Relaxed structures from a DFT study of interstitial H in amorphous In-Ga oxide (In:Ga = 1:2)

They can include metastable forms and reference structures, such as a clean host or a free molecule. Learned potentials proposed many of the starting structures, and made any amorphous part.

A periodic cell (Ga48HIn24O108, charge +1), relaxed in r2SCAN:
181
Lattice="12.9683 0 0 0 12.9683 0 0 0 12.9683" pbc="T T T"
O 6.458 12.513 0.045
O 8.175 2.19 0.059
O 6.875 4.87 0.241
In 8.667 6.01 0.265
O 10.813 10.193 0.264
O 10.342 7.221 0.543
In 10.628 3.263 0.591
O 3.453 11.167 0.579
O 9.248 12.611 0.551
Ga 4.417 2.463 0.728
In 3.731 5.831 0.718
Ga 4.722 12.473 0.66
H 9.974 0.272 0.808
Ga 1.376 11.657 0.778
O 12.169 4.937 0.853
Ga 7.674 0.637 0.968
O 5.345 8.938 0.969
Ga 0.894 4.175 1.126
O 1.026 9.859 1.075
O 12.485 12.214 1.115
Ga 12.683 1.112 1.167
Ga 7.3 3.579 1.419
Ga 7.282 9.16 1.357
O 1.694 0.36 1.452
O 6.073 2.09 1.583
Ga 11.732 6.614 1.589
O 10.842 1.495 1.696
O 9.118 4.228 1.696
O 7.688 7.287 1.731
Ga 11.262 11.029 1.836
O 3.033 7.54 1.869
O 0.445 2.66 2.084
O 3.317 2.5 2.199
O 2.062 5.095 2.18
O 4.816 5.268 2.364
Ga 4.403 8.546 2.527
O 6.572 10.777 2.465
O 4.532 12.918 2.471
O 0.116 7.307 2.59
O 8.777 9.418 2.59
O 7.92 0.517 2.831
Ga 2.841 0.821 2.777
Ga 0.554 9.25 2.841
O 10.457 6.328 3.034
Ga 8.942 7.654 3.146
O 11.75 9.694 3.051
O 7.015 4.113 3.228
Ga 1.83 6.769 3.162
O 10.357 11.893 3.211
In 8.336 11.369 3.393
Ga 6.153 5.862 3.541
Ga 5.182 11.438 3.463
In 10.274 1.015 3.643
In 3.535 4.105 3.597
O 1.258 10.961 3.574
In 6.118 1.42 3.702
O 5.537 7.72 3.724
O 4.055 10.029 3.696
In 9.018 4.544 3.782
Ga 0.283 2.619 3.946
O 12.456 0.975 4.101
O 1.733 8.449 4.071
O 7.955 6.396 4.288
O 2.468 0.45 4.531
O 9.963 2.892 4.453
O 12.407 4.106 4.57
O 4.425 2.426 4.699
O 2.457 5.683 4.655
Ga 11.23 6.558 4.717
Ga 2.369 10.038 4.815
O 5.838 12.512 4.779
In 0.6 12.426 4.94
O 1.834 3.083 4.986
O 5.093 5.219 5.001
O 9.986 7.988 4.977
In 10.916 9.986 4.967
O 7.127 2.281 5.3
O 12.897 6.518 5.337
O 8.931 10.63 5.252
O 9.571 0.426 5.595
Ga 0.881 4.849 5.585
In 5.31 8.602 5.578
O 10.114 5.447 5.761
Ga 2.987 1.705 5.857
In 5.649 3.524 6.061
Ga 8.726 6.815 6.088
O 3.373 9.173 6.112
O 12.492 9.16 6.117
In 10.971 3.502 6.227
Ga 3.633 5.947 6.225
O 1.54 11.11 6.283
O 11.855 11.695 6.256
Ga 8.294 1.477 6.421
O 7.436 8.204 6.405
O 6.077 10.339 6.539
Ga 7.88 9.984 6.553
Ga 0.499 7.669 6.683
Ga 10.887 0.191 6.853
O 11.913 1.719 6.921
In 5.438 12.274 6.882
O 1.898 6.362 7.016
O 4.831 7.135 6.982
O 4.382 1.098 7.133
O 3.808 4.277 7.096
O 0.112 4.079 7.2
O 7.672 5.732 7.201
O 1.707 1.126 7.251
O 9.206 2.803 7.311
Ga 0.039 10.514 7.402
O 7.337 0.267 7.488
Ga 2.963 9.69 7.801
Ga 0.402 2.294 8.023
O 6.153 3.239 8.041
O 3.645 11.411 7.959
O 9.607 7.713 8.062
O 1.248 8.982 8.105
O 8.75 10.503 8.09
O 12.498 6.859 8.17
In 6.57 7.239 8.176
In 8.053 4.124 8.418
Ga 2.341 12.681 8.361
O 10.002 12.949 8.477
Ga 4.606 4.513 8.748
In 1.134 5.313 8.698
Ga 8.223 12.188 8.747
Ga 10.769 6.533 8.83
Ga 9.994 9.36 8.835
O 11.787 9.725 8.771
O 0.771 11.714 8.886
O 10.044 4.875 8.969
In 5.112 1.544 9.097
O 4.002 8.941 9.177
O 6.162 11.722 9.174
O 1.353 3.302 9.421
O 5.774 5.796 9.385
Ga 0.003 8.328 9.532
O 12.49 1.464 9.599
O 3.093 5.406 9.602
O 6.763 8.798 9.628
Ga 5.391 10.09 9.596
O 3.278 0.464 9.815
Ga 10.852 0.689 9.958
O 4.535 3.235 10.08
O 1.173 7.015 10.302
In 3.338 7.321 10.415
O 9.758 2.105 10.549
O 7.673 3.887 10.467
Ga 10.318 3.945 10.525
O 11.463 7.202 10.47
O 6.536 1.117 10.6
O 12.186 4.189 10.625
Ga 0.064 11.45 10.61
O 8.308 12.122 10.625
O 9.577 9.324 10.671
O 11.321 12.136 10.921
Ga 0.145 2.562 10.972
In 2.845 3.788 11.091
O 0.101 9.598 11.092
Ga 6.484 12.247 11.104
Ga 7.924 2.232 11.187
Ga 7.832 8.616 11.159
In 6.238 5.347 11.347
O 7.843 6.841 11.449
O 5.242 10.698 11.364
Ga 2.587 0.536 11.518
In 12.812 5.848 11.703
O 1.756 2.127 11.801
O 1.381 12.098 11.832
O 4.56 6.558 11.919
O 2.882 8.792 11.929
In 9.565 11.207 11.967
O 9.921 4.607 12.14
In 11.075 8.513 12.091
O 1.576 4.859 12.461
Ga 1.158 8.856 12.514
O 12.2 2.127 12.577
O 7.84 9.736 12.624
O 4.044 0.918 12.662
O 4.203 3.952 12.734
Ga 4.268 9.758 12.665
O 12.891 7.551 12.886

A periodic cell (Ga48HIn24O108, charge +1), relaxed in HSE06:
181
Lattice="12.9683 0 0 0 12.9683 0 0 0 12.9683" pbc="T T T"
O 6.436 12.522 0.029
O 8.094 2.192 0.056
O 6.863 4.882 0.241
In 8.67 6.004 0.28
O 10.811 10.197 0.255
O 10.355 7.207 0.529
O 3.45 11.175 0.546
O 9.237 12.648 0.495
In 10.657 3.296 0.614
Ga 4.704 12.485 0.648
In 3.77 5.826 0.742
H 9.96 0.292 0.775
Ga 4.392 2.465 0.757
Ga 1.37 11.664 0.76
O 12.168 4.943 0.873
Ga 7.654 0.629 0.962
O 5.354 8.948 0.982
Ga 12.669 1.118 1.15
Ga 0.89 4.185 1.129
O 1.024 9.868 1.065
O 12.482 12.223 1.099
Ga 7.283 3.579 1.41
Ga 7.301 9.153 1.355
O 1.685 0.351 1.463
O 6.041 2.106 1.618
Ga 11.736 6.619 1.589
O 10.838 1.517 1.691
O 9.109 4.222 1.696
O 7.708 7.29 1.725
Ga 11.269 11.035 1.825
O 3.063 7.52 1.892
O 0.436 2.659 2.072
O 3.301 2.484 2.229
O 2.058 5.096 2.186
O 4.801 5.247 2.4
Ga 4.428 8.536 2.541
O 6.587 10.756 2.498
O 4.519 12.895 2.461
O 0.126 7.323 2.575
O 8.786 9.401 2.601
O 7.883 0.489 2.818
Ga 2.837 0.798 2.783
Ga 0.568 9.255 2.835
O 10.463 6.335 3.035
O 11.774 9.741 3.075
O 10.327 11.921 3.146
O 7.02 4.125 3.223
Ga 1.835 6.766 3.164
Ga 8.94 7.639 3.15
In 8.352 11.349 3.387
Ga 5.187 11.433 3.462
In 10.274 1.013 3.627
In 3.514 4.09 3.612
Ga 6.137 5.834 3.581
O 1.289 10.948 3.561
In 6.106 1.409 3.709
O 5.539 7.698 3.748
O 4.069 10.018 3.692
In 9.006 4.541 3.768
Ga 0.277 2.591 3.929
O 12.446 0.955 4.105
O 1.733 8.443 4.074
O 7.961 6.389 4.296
O 9.931 2.882 4.429
O 2.44 0.442 4.532
O 12.383 4.066 4.563
O 4.399 2.414 4.715
O 2.438 5.661 4.674
Ga 11.225 6.53 4.726
Ga 2.384 10.025 4.814
O 5.778 12.531 4.783
In 0.589 12.389 4.903
O 1.817 3.063 4.962
O 5.081 5.184 5.027
O 9.997 7.964 4.99
In 10.93 9.943 4.985
O 8.968 10.619 5.241
O 7.093 2.266 5.311
O 12.893 6.489 5.346
Ga 0.862 4.808 5.548
O 9.586 0.442 5.586
In 5.328 8.612 5.581
O 10.108 5.42 5.749
Ga 2.969 1.683 5.856
In 5.604 3.482 6.088
Ga 8.732 6.807 6.091
O 12.496 9.146 6.127
O 3.404 9.196 6.116
In 10.943 3.471 6.19
Ga 3.634 5.951 6.237
O 11.861 11.692 6.248
O 1.529 11.1 6.255
Ga 8.286 1.466 6.409
O 7.455 8.206 6.418
Ga 7.907 9.983 6.543
O 6.113 10.356 6.479
Ga 0.503 7.658 6.682
Ga 10.901 0.194 6.842
O 11.909 1.739 6.926
In 5.439 12.267 6.888
O 1.943 6.445 7.042
O 4.86 7.137 6.96
O 4.392 1.096 7.147
O 3.798 4.298 7.13
O 0.164 4.091 7.181
O 7.703 5.748 7.237
O 1.723 1.156 7.279
O 9.186 2.805 7.289
Ga 0.053 10.515 7.397
O 7.35 0.237 7.469
Ga 2.973 9.691 7.805
O 3.632 11.421 7.935
Ga 0.404 2.324 8.026
O 6.144 3.256 8.053
O 9.649 7.713 8.066
O 1.253 9.011 8.109
O 8.772 10.497 8.081
O 12.521 6.852 8.18
In 6.571 7.233 8.17
In 8.059 4.118 8.414
Ga 2.344 12.691 8.368
O 10.008 12.96 8.464
In 1.183 5.336 8.664
Ga 8.237 12.178 8.736
Ga 4.61 4.522 8.773
Ga 10.791 6.526 8.841
Ga 10.012 9.355 8.837
O 11.8 9.73 8.768
O 0.772 11.733 8.879
O 10.038 4.883 8.996
In 5.09 1.555 9.107
O 4.009 8.94 9.185
O 6.163 11.691 9.164
O 1.318 3.354 9.435
O 5.767 5.817 9.397
Ga 0.018 8.342 9.527
O 12.473 1.505 9.595
O 3.099 5.417 9.629
O 6.777 8.774 9.633
Ga 5.412 10.064 9.613
O 3.284 0.455 9.823
Ga 10.847 0.709 9.946
O 4.505 3.231 10.082
O 1.191 7.037 10.299
In 3.347 7.324 10.434
O 9.736 2.109 10.545
O 7.65 3.89 10.452
Ga 10.303 3.948 10.546
O 11.483 7.221 10.468
O 6.541 1.102 10.565
Ga 0.064 11.46 10.598
O 8.305 12.093 10.61
O 12.155 4.208 10.678
O 9.593 9.325 10.674
O 11.323 12.152 10.902
Ga 0.129 2.592 10.974
In 2.836 3.801 11.104
O 0.116 9.615 11.084
Ga 6.488 12.238 11.088
Ga 7.903 2.243 11.184
Ga 7.853 8.622 11.161
In 6.273 5.393 11.346
O 5.264 10.678 11.369
Ga 2.579 0.549 11.515
O 7.864 6.854 11.472
In 12.847 5.874 11.679
O 1.745 2.134 11.771
O 1.372 12.114 11.824
O 4.563 6.546 11.932
O 2.893 8.783 11.946
In 9.583 11.22 11.952
In 11.077 8.51 12.095
O 9.868 4.57 12.162
O 1.55 4.849 12.459
Ga 1.161 8.87 12.502
O 12.193 2.138 12.578
O 7.856 9.732 12.628
O 4.02 0.934 12.674
Ga 4.278 9.757 12.672
O 4.155 3.947 12.767
O 12.896 7.562 12.869

A periodic cell (Ga48HIn24O108, charge +1), relaxed in r2SCAN:
181
Lattice="12.9683 0 0 0 12.9683 0 0 0 12.9683" pbc="T T T"
O 8.192 2.11 0.081
O 6.485 12.513 0.054
O 6.902 4.816 0.234
O 10.89 10.18 0.229
In 8.651 6.004 0.272
O 10.327 7.214 0.534
In 10.663 3.294 0.559
O 3.471 11.201 0.584
Ga 4.413 2.495 0.742
In 3.732 5.851 0.716
Ga 4.752 12.508 0.67
O 9.386 12.466 0.697
O 12.166 4.943 0.848
Ga 1.396 11.651 0.788
Ga 7.856 0.484 0.951
O 5.335 8.941 0.974
Ga 12.796 1.101 1.143
Ga 0.893 4.188 1.129
O 1.057 9.857 1.072
O 12.506 12.229 1.15
H 10.32 0.69 1.165
O 1.712 0.38 1.439
Ga 7.32 3.524 1.422
Ga 7.27 9.154 1.352
O 6.029 2.136 1.622
Ga 11.723 6.627 1.577
O 10.805 1.427 1.686
O 9.149 4.164 1.698
O 7.674 7.276 1.741
Ga 11.187 11.09 1.799
O 3.027 7.548 1.873
O 0.37 2.681 2.089
O 3.26 2.532 2.183
O 2.052 5.111 2.178
O 4.818 5.28 2.357
Ga 4.395 8.556 2.534
O 6.564 10.785 2.467
O 4.528 12.937 2.482
O 0.097 7.318 2.587
O 8.774 9.42 2.568
O 7.951 0.521 2.842
Ga 2.85 0.846 2.786
Ga 0.524 9.276 2.826
O 10.448 6.324 3.023
O 11.723 9.719 3.004
Ga 8.94 7.662 3.148
O 7.042 4.14 3.219
Ga 1.815 6.789 3.161
O 10.387 11.885 3.302
In 8.341 11.363 3.377
Ga 6.164 5.873 3.527
Ga 5.178 11.446 3.467
In 3.537 4.122 3.591
O 1.25 10.982 3.56
In 10.246 0.991 3.723
In 6.128 1.421 3.684
O 5.534 7.731 3.727
O 4.042 10.044 3.691
In 9.032 4.553 3.778
Ga 0.271 2.635 3.967
O 12.435 0.995 4.1
O 1.707 8.472 4.06
O 7.957 6.412 4.293
O 9.994 2.898 4.439
O 2.443 0.474 4.529
O 12.406 4.129 4.583
O 2.459 5.7 4.645
O 4.416 2.431 4.686
Ga 11.23 6.573 4.704
Ga 2.358 10.051 4.805
O 5.835 12.524 4.781
In 10.913 10.017 4.932
In 0.581 12.434 4.929
O 1.827 3.101 4.99
O 5.096 5.227 4.991
O 9.988 8.001 4.959
O 8.916 10.626 5.243
O 7.131 2.284 5.29
O 12.897 6.538 5.327
Ga 0.883 4.873 5.593
In 5.307 8.608 5.583
O 9.545 0.429 5.654
O 10.115 5.459 5.75
Ga 2.981 1.722 5.859
In 5.648 3.527 6.045
Ga 8.726 6.83 6.083
O 3.366 9.18 6.103
O 12.478 9.184 6.103
In 10.963 3.52 6.24
Ga 3.636 5.953 6.216
O 1.534 11.122 6.27
O 11.853 11.721 6.266
O 7.431 8.213 6.41
Ga 8.265 1.493 6.457
O 6.069 10.347 6.541
Ga 7.874 9.994 6.556
Ga 0.491 7.692 6.67
Ga 10.883 0.203 6.89
O 11.904 1.736 6.932
In 5.427 12.281 6.879
O 1.892 6.365 6.997
O 4.825 7.14 6.988
O 4.372 1.106 7.131
O 3.807 4.282 7.087
O 0.112 4.092 7.209
O 7.674 5.74 7.192
O 1.704 1.148 7.261
O 9.191 2.828 7.313
Ga 0.031 10.53 7.395
O 7.309 0.291 7.526
Ga 2.961 9.703 7.792
Ga 0.397 2.31 8.03
O 6.151 3.234 8.026
O 3.638 11.425 7.952
O 9.608 7.724 8.05
O 1.245 8.99 8.088
O 8.747 10.518 8.089
O 12.499 6.873 8.157
In 6.567 7.238 8.176
In 8.032 4.144 8.428
Ga 2.339 12.697 8.365
O 9.99 12.962 8.502
Ga 4.609 4.51 8.739
In 1.149 5.332 8.691
Ga 10.769 6.541 8.815
Ga 9.989 9.372 8.834
O 11.785 9.733 8.764
Ga 8.213 12.193 8.768
O 0.775 11.72 8.885
O 10.04 4.885 8.962
In 5.124 1.542 9.094
O 3.994 8.952 9.174
O 6.169 11.713 9.185
O 1.343 3.326 9.438
O 5.814 5.761 9.376
Ga 0.005 8.339 9.521
O 12.489 1.471 9.605
O 3.109 5.418 9.597
O 6.756 8.789 9.63
Ga 5.392 10.086 9.605
O 3.28 0.472 9.82
Ga 10.855 0.684 9.982
O 4.533 3.233 10.072
O 1.176 7.015 10.288
In 3.341 7.333 10.419
O 7.683 3.86 10.477
Ga 10.29 3.948 10.517
O 11.468 7.2 10.457
O 6.533 1.108 10.604
O 9.766 2.101 10.575
Ga 0.072 11.451 10.613
O 8.317 12.127 10.647
O 12.16 4.175 10.657
O 9.567 9.321 10.666
O 11.335 12.134 10.927
Ga 0.143 2.568 10.975
In 2.845 3.788 11.087
O 0.127 9.597 11.07
Ga 6.49 12.24 11.117
Ga 7.927 2.205 11.209
Ga 7.832 8.604 11.157
In 6.233 5.324 11.355
O 5.241 10.7 11.37
Ga 2.6 0.539 11.527
O 7.832 6.828 11.453
In 12.816 5.853 11.685
O 1.748 2.125 11.81
O 1.385 12.106 11.844
O 4.571 6.564 11.913
O 2.885 8.793 11.94
In 9.567 11.224 12.018
O 9.902 4.618 12.132
In 11.057 8.5 12.073
O 1.567 4.854 12.455
Ga 1.152 8.86 12.508
O 12.202 2.114 12.603
O 7.836 9.712 12.626
O 4.052 0.941 12.671
O 4.201 3.974 12.725
Ga 4.263 9.775 12.675
O 12.885 7.549 12.876

A periodic cell (Ga48HIn24O108, charge +1), relaxed in HSE06:
181
Lattice="12.9683 0 0 0 12.9683 0 0 0 12.9683" pbc="T T T"
O 6.462 12.52 0.037
O 8.105 2.117 0.077
O 6.887 4.836 0.235
O 10.877 10.184 0.228
In 8.657 5.999 0.288
O 10.343 7.201 0.519
In 10.691 3.326 0.581
O 3.467 11.207 0.554
O 9.377 12.512 0.64
In 3.784 5.848 0.743
Ga 4.736 12.517 0.659
Ga 4.383 2.495 0.77
Ga 1.393 11.658 0.77
Ga 7.838 0.481 0.938
O 12.164 4.951 0.875
O 5.347 8.952 0.987
H 10.311 0.716 1.146
Ga 12.793 1.107 1.132
Ga 0.889 4.197 1.132
O 1.055 9.865 1.059
O 12.505 12.238 1.136
Ga 7.292 9.152 1.349
O 1.702 0.373 1.448
Ga 7.301 3.529 1.412
Ga 11.729 6.635 1.58
O 10.794 1.442 1.674
O 5.993 2.16 1.659
O 9.142 4.161 1.694
O 7.699 7.285 1.733
Ga 11.205 11.092 1.793
O 3.065 7.529 1.893
O 0.363 2.682 2.086
O 3.24 2.515 2.214
O 2.055 5.112 2.174
O 4.81 5.258 2.398
Ga 4.425 8.547 2.548
O 6.58 10.769 2.496
O 4.514 12.915 2.471
O 0.116 7.332 2.567
O 8.783 9.408 2.581
O 7.918 0.496 2.827
Ga 2.844 0.823 2.793
Ga 0.543 9.277 2.818
O 10.455 6.332 3.025
O 11.752 9.757 3.028
O 7.053 4.148 3.214
Ga 1.828 6.785 3.157
Ga 8.937 7.651 3.154
O 10.366 11.905 3.251
In 8.356 11.349 3.373
O 1.281 10.971 3.545
Ga 5.185 11.444 3.466
In 3.518 4.105 3.605
Ga 6.152 5.842 3.574
In 10.251 0.989 3.705
In 6.119 1.413 3.689
O 4.059 10.034 3.688
In 9.027 4.55 3.762
O 5.536 7.708 3.753
Ga 0.268 2.615 3.96
O 12.43 0.978 4.101
O 1.712 8.465 4.059
O 7.962 6.403 4.298
O 9.972 2.889 4.413
O 2.416 0.467 4.532
O 12.39 4.097 4.585
O 4.391 2.418 4.7
O 2.447 5.679 4.655
Ga 11.222 6.548 4.714
Ga 2.373 10.038 4.802
O 5.781 12.543 4.782
In 10.922 9.979 4.944
In 0.571 12.399 4.894
O 1.812 3.086 4.978
O 5.09 5.189 5.022
O 9.993 7.98 4.97
O 8.948 10.616 5.234
O 7.097 2.267 5.303
O 12.89 6.517 5.333
O 9.562 0.446 5.64
Ga 0.87 4.848 5.573
In 5.321 8.617 5.587
O 10.106 5.432 5.738
Ga 2.962 1.701 5.86
In 5.602 3.479 6.076
Ga 8.727 6.821 6.085
O 3.392 9.199 6.105
O 12.475 9.17 6.111
In 10.943 3.493 6.205
Ga 3.639 5.951 6.224
O 1.52 11.107 6.241
O 11.859 11.72 6.255
Ga 8.261 1.48 6.443
O 7.445 8.214 6.421
Ga 7.897 9.991 6.546
O 6.102 10.364 6.486
Ga 0.488 7.681 6.672
Ga 10.896 0.206 6.877
O 11.901 1.753 6.936
In 5.43 12.276 6.883
O 1.916 6.412 7.005
O 4.845 7.142 6.969
O 4.386 1.106 7.142
O 3.799 4.299 7.121
O 0.15 4.104 7.199
O 7.703 5.757 7.23
O 1.72 1.175 7.291
O 9.176 2.828 7.291
Ga 0.041 10.528 7.386
O 7.326 0.257 7.503
Ga 2.968 9.703 7.793
O 3.625 11.434 7.922
Ga 0.396 2.338 8.034
O 6.143 3.248 8.043
O 9.646 7.724 8.055
O 1.249 9.006 8.084
O 8.765 10.509 8.081
O 12.515 6.866 8.168
In 6.566 7.232 8.169
In 8.04 4.133 8.42
Ga 2.341 12.703 8.37
O 9.998 0.002 8.488
In 1.186 5.352 8.667
Ga 4.61 4.52 8.766
Ga 10.784 6.536 8.828
Ga 10.007 9.367 8.836
O 11.797 9.737 8.76
Ga 8.225 12.181 8.756
O 0.777 11.733 8.877
O 10.032 4.891 8.988
In 5.1 1.552 9.105
O 3.997 8.953 9.182
O 6.167 11.684 9.174
O 5.8 5.786 9.389
O 1.31 3.373 9.452
Ga 0.016 8.35 9.516
O 12.472 1.51 9.605
O 3.111 5.43 9.622
O 6.766 8.765 9.635
Ga 5.409 10.062 9.619
O 3.288 0.457 9.826
Ga 10.85 0.703 9.969
O 4.499 3.229 10.075
O 1.191 7.034 10.284
In 3.35 7.335 10.438
O 7.664 3.867 10.461
Ga 10.274 3.949 10.536
O 11.482 7.218 10.457
O 6.536 1.096 10.571
O 9.743 2.103 10.571
Ga 0.073 11.46 10.599
O 8.311 12.098 10.628
O 12.128 4.193 10.703
O 9.584 9.325 10.669
O 11.339 12.15 10.907
Ga 0.129 2.598 10.979
In 2.833 3.802 11.101
O 0.14 9.612 11.062
Ga 6.492 12.232 11.101
Ga 7.902 2.218 11.205
Ga 7.853 8.615 11.158
In 6.276 5.377 11.35
O 5.259 10.68 11.373
Ga 2.594 0.548 11.522
O 7.857 6.845 11.475
In 12.839 5.877 11.663
O 1.739 2.127 11.777
O 1.378 12.118 11.835
O 4.577 6.552 11.926
O 2.896 8.785 11.954
In 9.582 11.243 12.006
In 11.06 8.502 12.079
O 9.855 4.583 12.153
O 1.525 4.832 12.444
Ga 1.156 8.872 12.494
O 12.202 2.134 12.613
O 7.85 9.714 12.627
O 4.029 0.955 12.682
Ga 4.273 9.774 12.682
O 4.143 3.969 12.763
O 12.891 7.56 12.858

A periodic cell (Ga48HIn24O108, charge +1), relaxed in r2SCAN:
181
Lattice="12.9683 0 0 0 12.9683 0 0 0 12.9683" pbc="T T T"
O 8.145 2.227 0
O 12.84 7.6 0.025
O 6.442 12.559 0.011
O 6.88 4.914 0.243
In 8.685 6.019 0.21
O 10.74 10.237 0.263
In 10.701 3.312 0.545
O 9.248 12.68 0.471
O 10.311 7.261 0.59
O 3.463 11.222 0.562
Ga 4.713 12.537 0.627
H 10.009 0.311 0.672
Ga 4.421 2.492 0.781
O 12.2 4.952 0.844
In 3.714 5.839 0.752
Ga 1.419 11.608 0.762
Ga 7.671 0.671 0.919
O 5.361 8.992 0.992
O 1.093 9.805 1.05
Ga 0.927 4.223 1.152
O 12.526 12.116 1.186
Ga 7.322 3.594 1.374
Ga 7.305 9.165 1.362
O 1.706 0.273 1.604
O 10.99 1.503 1.568
O 6.089 2.1 1.577
O 9.151 4.203 1.643
Ga 11.74 6.649 1.586
O 7.69 7.287 1.731
Ga 12.796 0.865 1.817
Ga 11.237 10.976 1.845
O 3.046 7.538 1.891
O 0.484 2.678 2.03
O 3.335 2.487 2.261
O 2.074 5.086 2.256
O 4.826 5.245 2.373
Ga 4.405 8.571 2.533
O 6.618 10.805 2.487
O 4.599 12.929 2.457
O 8.799 9.41 2.607
O 0.099 7.277 2.667
O 7.975 0.573 2.792
Ga 2.933 0.788 2.831
Ga 0.576 9.257 2.817
O 10.453 6.314 3.031
Ga 8.939 7.638 3.148
O 11.75 9.66 3.056
O 10.348 11.941 3.147
O 7.048 4.115 3.19
Ga 1.841 6.778 3.185
In 8.366 11.355 3.43
In 10.132 1.05 3.49
Ga 6.166 5.859 3.535
Ga 5.224 11.457 3.48
In 3.571 4.11 3.644
O 1.228 10.96 3.635
In 6.165 1.472 3.706
In 9.039 4.562 3.733
O 5.537 7.719 3.719
O 4.068 10.063 3.694
O 12.626 0.937 3.795
Ga 0.356 2.683 3.916
O 1.755 8.461 4.053
O 10.064 2.911 4.311
O 7.949 6.388 4.307
O 12.473 4.159 4.503
O 2.562 0.389 4.568
O 4.478 2.442 4.744
O 2.478 5.701 4.683
Ga 11.237 6.545 4.709
Ga 2.373 10.034 4.825
O 5.874 12.564 4.779
O 1.869 3.06 5.008
O 5.118 5.208 5.011
O 9.989 7.956 5
In 10.964 9.915 4.995
In 0.656 12.461 5.026
O 7.184 2.345 5.29
O 8.994 10.607 5.27
O 12.867 6.521 5.418
O 9.551 0.427 5.485
Ga 0.897 4.892 5.605
In 5.321 8.587 5.577
O 10.103 5.401 5.716
Ga 3.055 1.675 5.858
In 10.999 3.473 6.14
In 5.703 3.557 6.126
Ga 8.736 6.758 6.129
O 3.385 9.163 6.112
Ga 3.627 5.944 6.24
O 12.5 9.122 6.179
O 11.883 11.67 6.197
O 1.56 11.069 6.343
Ga 8.313 1.464 6.394
O 7.452 8.158 6.447
O 6.119 10.345 6.439
Ga 7.909 9.937 6.541
O 11.995 1.598 6.571
Ga 10.86 0.147 6.751
Ga 0.484 7.631 6.79
In 5.472 12.268 6.899
O 1.849 6.238 7.046
O 4.836 7.12 6.968
O 1.7 0.985 7.129
O 0.022 3.996 7.123
O 3.82 4.282 7.12
O 4.394 1.092 7.157
O 9.279 2.784 7.236
O 7.713 5.685 7.311
O 7.371 0.251 7.441
Ga 0.041 10.5 7.429
Ga 0.385 2.176 7.811
Ga 2.956 9.701 7.792
O 3.669 11.409 7.986
O 6.192 3.252 8.094
O 9.671 7.637 8.102
O 1.261 8.957 8.142
O 8.766 10.453 8.082
In 6.559 7.196 8.207
O 12.553 6.832 8.305
Ga 2.343 12.657 8.378
O 10.014 12.917 8.386
In 8.173 4.028 8.494
In 0.99 5.132 8.7
Ga 8.246 12.16 8.696
Ga 4.46 4.59 8.804
Ga 10.005 9.308 8.841
O 11.788 9.737 8.786
O 0.759 11.724 8.914
Ga 10.799 6.463 8.951
In 5.051 1.62 9.1
O 10.135 4.775 9.07
O 4.011 8.939 9.149
O 6.183 11.7 9.103
O 1.444 3.064 9.206
O 12.332 1.541 9.326
O 5.481 5.977 9.458
Ga 0.005 8.389 9.608
O 6.763 8.803 9.614
Ga 5.388 10.091 9.572
O 2.862 5.405 9.685
O 3.217 0.51 9.833
Ga 10.74 0.778 9.903
O 4.45 3.294 10.097
O 9.475 2.144 10.226
O 12.538 4.511 10.309
In 3.363 7.344 10.425
O 7.479 3.958 10.478
O 11.472 7.274 10.524
O 6.431 1.133 10.599
Ga 0.154 2.637 10.633
Ga 10.549 3.788 10.611
O 1.218 7.358 10.635
Ga 0.011 11.519 10.638
O 8.29 12.159 10.575
O 9.565 9.352 10.672
O 11.279 12.254 10.898
Ga 7.813 2.295 11.139
Ga 6.469 12.268 11.053
In 2.795 3.803 11.177
Ga 7.82 8.651 11.154
O 0.016 9.7 11.164
O 5.263 10.738 11.333
In 6.186 5.41 11.36
O 7.81 6.875 11.43
Ga 2.498 0.621 11.526
O 11.593 2.536 11.72
In 12.868 5.944 11.744
O 1.549 2.185 11.796
O 2.95 8.877 11.924
In 9.554 11.254 11.916
O 1.341 12.163 11.859
O 4.523 6.575 11.97
O 10.018 4.722 12.069
In 11.052 8.553 12.136
Ga 1.185 8.802 12.414
O 1.643 4.965 12.545
O 7.828 9.761 12.625
O 3.942 0.986 12.694
Ga 4.309 9.813 12.67
O 4.189 3.955 12.767
